Relaxed structures: Al0.75Ga0.25As0.875Sb0.125/GaAs on GaAs0.875Sb0.125(001)

Each layer is strained to the substrate's lattice, and an alloy is one quasirandom cell.

Bulk Al0.75Ga0.25As0.875Sb0.125, strained in its (001) plane (12 Al, 14 As, 4 Ga and 2 Sb atoms), relaxed in r2SCAN+rVV10:
32
Lattice="8.0723 0 0 0 8.0723 0 0 0 11.4776" pbc="T T T"
Al 0.092 4.021 0.608
Al 3.933 4.036 0.634
Al 0.009 0.017 0.685
Ga 4.03 8.071 0.709
As 2.001 0.019 2.126
As 6.074 0.031 2.117
As 1.998 4.011 2.131
Sb 6.062 4.021 2.13
Al 1.923 6.056 3.498
Al 2.015 2.009 3.593
Al 6.166 6.164 3.586
Al 6.054 1.924 3.679
Sb 4.023 6.067 5.043
As 0.02 2.002 5.052
As 4.016 1.997 5.058
As 0.03 6.07 5.058
Al 0.013 0.005 6.482
Al 0 4.031 6.462
Ga 4.037 3.953 6.537
Ga 4.019 0.077 6.564
As 1.996 0.019 7.92
As 6.072 0.014 7.92
As 2.001 4.019 7.918
As 6.073 4.02 7.92
Al 2.008 2.003 9.328
Al 6.064 2.016 9.343
Ga 2.02 6.071 9.302
Al 6.052 6.055 9.321
As 0.013 1.999 10.726
As 4.022 2.002 10.732
As 0.012 6.071 10.731
As 4.021 6.068 10.731

A superlattice of the two layers (19 Al, 44 As, 29 Ga and 4 Sb atoms), relaxed in r2SCAN:
96
Lattice="8.0723 0 0 0 8.0723 0 0 0 34.0077" pbc="T T T"
Al 0.096 4.01 0.631
Al 0.01 0.029 0.718
Al 3.929 4.036 0.676
Ga 4.03 0.002 0.759
As 6.08 0.037 2.148
As 1.997 0.024 2.16
As 1.992 4.007 2.161
Sb 6.068 4.014 2.151
Al 1.918 6.055 3.519
Al 2.014 2.01 3.622
Al 6.176 6.162 3.6
Al 6.057 1.926 3.705
Sb 4.027 6.065 5.046
As 0.02 2.002 5.073
As 4.018 1.996 5.074
As 0.031 6.069 5.076
Al 0.013 0.004 6.493
Al 0 4.031 6.474
Ga 4.038 3.955 6.543
Ga 4.019 0.07 6.569
As 1.997 0.017 7.922
As 6.071 0.012 7.923
As 2.003 4.02 7.919
As 6.072 4.021 7.923
Al 2.011 2.005 9.323
Al 6.064 2.015 9.337
Ga 2.019 6.07 9.3
Al 6.052 6.054 9.318
As 0.013 2 10.713
As 4.023 2.004 10.721
As 0.011 6.069 10.722
As 4.023 6.066 10.721
Al 0.008 0.017 12.143
Al 0.089 4.019 12.07
Al 3.935 4.036 12.098
Ga 4.029 8.07 12.167
As 2 0.018 13.575
As 6.074 0.03 13.567
As 1.997 4.012 13.583
Sb 6.063 4.024 13.593
Al 1.925 6.056 14.943
Al 2.015 2.007 15.034
Al 6.164 6.172 15.04
Al 6.05 1.919 15.127
As 0.02 1.995 16.48
As 4.01 1.991 16.492
As 0.033 6.079 16.493
Sb 4.018 6.072 16.489
Ga 0.028 0.01 17.926
Ga 0.001 4.028 17.881
Ga 4.006 0.081 18.006
Ga 4.037 3.946 17.96
As 6.072 0.019 19.33
As 2 4.016 19.327
As 6.073 4.015 19.322
As 1.997 0.022 19.382
Ga 6.08 2.018 20.747
Ga 2.016 6.044 20.725
Ga 6.055 6.053 20.709
Ga 1.992 2.032 20.768
As 4.04 2.023 22.124
As 4.039 6.051 22.116
As 8.068 6.05 22.124
As 8.067 2.023 22.171
Ga 4.037 0 23.518
Ga 4.038 4.038 23.524
Ga 8.069 4.047 23.542
Ga -0.001 8.063 23.536
As 2.021 4.04 24.927
As 6.05 4.041 24.927
As 2.022 8.069 24.926
As 6.051 8.069 24.926
Ga 2.019 2.019 26.323
Ga 6.053 2.021 26.318
Ga 2.02 6.054 26.327
Ga 6.052 6.052 26.322
As 4.04 2.022 27.719
As 8.068 2.023 27.719
As 4.04 6.05 27.718
As 8.068 6.05 27.719
Ga 8.061 0 29.107
Ga 0 4.037 29.127
Ga 4.037 4.039 29.121
Ga 4.047 8.069 29.102
As 2.024 4.041 30.522
As 6.05 4.04 30.53
As 2.021 8.069 30.469
As 6.05 8.068 30.521
Ga 2.03 1.989 31.876
Ga 6.045 2.015 31.918
Ga 2.018 6.085 31.894
Ga 6.054 6.057 31.937
As 0.023 1.996 33.27
As 4.015 2 33.318
As 0.021 6.077 33.322
As 4.014 6.075 33.325
